Relaxed surfaces of MnPt7 (Fm-3m)

Miller indices refer to the conventional cell with roughly a = 7.9 Å. A slab's termination, or an adsorbate's site, needn't be the most stable one. Unless it was free, the lattice is the bulk crystal's, which may come from another functional.

A (331) slab (12 Mn and 84 Pt atoms, net moment 0.7 μB), relaxed in r2SCAN with the first 48 atoms held:
96
Lattice="5.5623 0 0 0 24.178 0 0 0 27.8127" pbc="T T F"
Pt 1.391 2.845 11.651
Pt 4.172 2.845 11.651
Pt 0 8.89 11.651
Pt 2.781 8.89 11.651
Pt 1.391 14.934 11.651
Pt 4.172 14.934 11.651
Pt 0 20.979 11.651
Pt 2.781 20.979 11.651
Pt 0 0.617 12.553
Mn 2.781 0.617 12.553
Pt 1.391 6.662 12.553
Pt 4.172 6.662 12.553
Mn 0 12.706 12.553
Pt 2.781 12.706 12.553
Pt 1.391 18.751 12.553
Pt 4.172 18.751 12.553
Pt 0 4.434 13.455
Pt 2.781 4.434 13.455
Pt 1.391 10.478 13.455
Pt 4.172 10.478 13.455
Pt 0 16.523 13.455
Pt 2.781 16.523 13.455
Pt 1.391 22.567 13.455
Pt 4.172 22.567 13.455
Pt 1.391 2.206 14.357
Pt 4.172 2.206 14.357
Pt 0 8.25 14.357
Mn 2.781 8.25 14.357
Pt 1.391 14.295 14.357
Pt 4.172 14.295 14.357
Mn 0 20.339 14.357
Pt 2.781 20.339 14.357
Pt 1.391 6.022 15.26
Pt 4.172 6.022 15.26
Pt 0 12.067 15.26
Pt 2.781 12.067 15.26
Pt 1.391 18.111 15.26
Pt 4.172 18.111 15.26
Pt 0 24.156 15.26
Pt 2.781 24.156 15.26
Mn 0 3.794 16.162
Pt 2.781 3.794 16.162
Pt 1.391 9.838 16.162
Pt 4.172 9.838 16.162
Pt 0 15.883 16.162
Mn 2.781 15.883 16.162
Pt 1.391 21.927 16.162
Pt 4.172 21.927 16.162
Mn 2.781 1.738 7.289
Pt 0 1.716 7.355
Pt 1.388 23.698 8.12
Pt 4.174 23.698 8.12
Pt 1.389 3.41 8.943
Pt 4.173 3.41 8.943
Mn 0 21.47 8.854
Mn 2.781 9.54 9.05
Pt 2.781 21.506 8.957
Pt 0 9.525 9.113
Pt 1.389 7.311 9.838
Pt 4.173 7.311 9.838
Pt 0 1.191 9.933
Pt 2.781 1.19 9.916
Pt 1.4 19.337 9.876
Pt 4.162 19.337 9.876
Mn 0 5.097 10.583
Pt 2.781 5.093 10.59
Mn 2.781 17.089 10.655
Pt 1.39 11.152 10.769
Pt 4.172 11.152 10.769
Pt 0 17.126 10.777
Pt 1.388 23.153 10.788
Pt 4.174 23.153 10.788
Pt 1.377 1.518 17.038
Pt 4.185 1.518 17.038
Pt 1.389 13.705 17.027
Pt 4.173 13.705 17.027
Pt 0 19.754 17.023
Pt 2.781 19.748 17.064
Pt 0 7.6 17.199
Pt 2.781 7.601 17.173
Mn 0 11.491 17.931
Pt 2.781 11.505 17.852
Pt 1.405 17.535 17.934
Pt 4.157 17.535 17.934
Pt 1.379 5.403 17.978
Pt 4.183 5.403 17.978
Pt 0 3.184 18.646
Pt 2.781 3.17 18.699
Pt 2.781 15.385 18.843
Pt 1.382 9.259 18.862
Pt 4.181 9.259 18.862
Pt 0 15.39 18.87
Pt 1.378 13.217 19.702
Pt 4.184 13.217 19.702
Pt 0 10.994 20.416
Pt 2.781 10.994 20.421
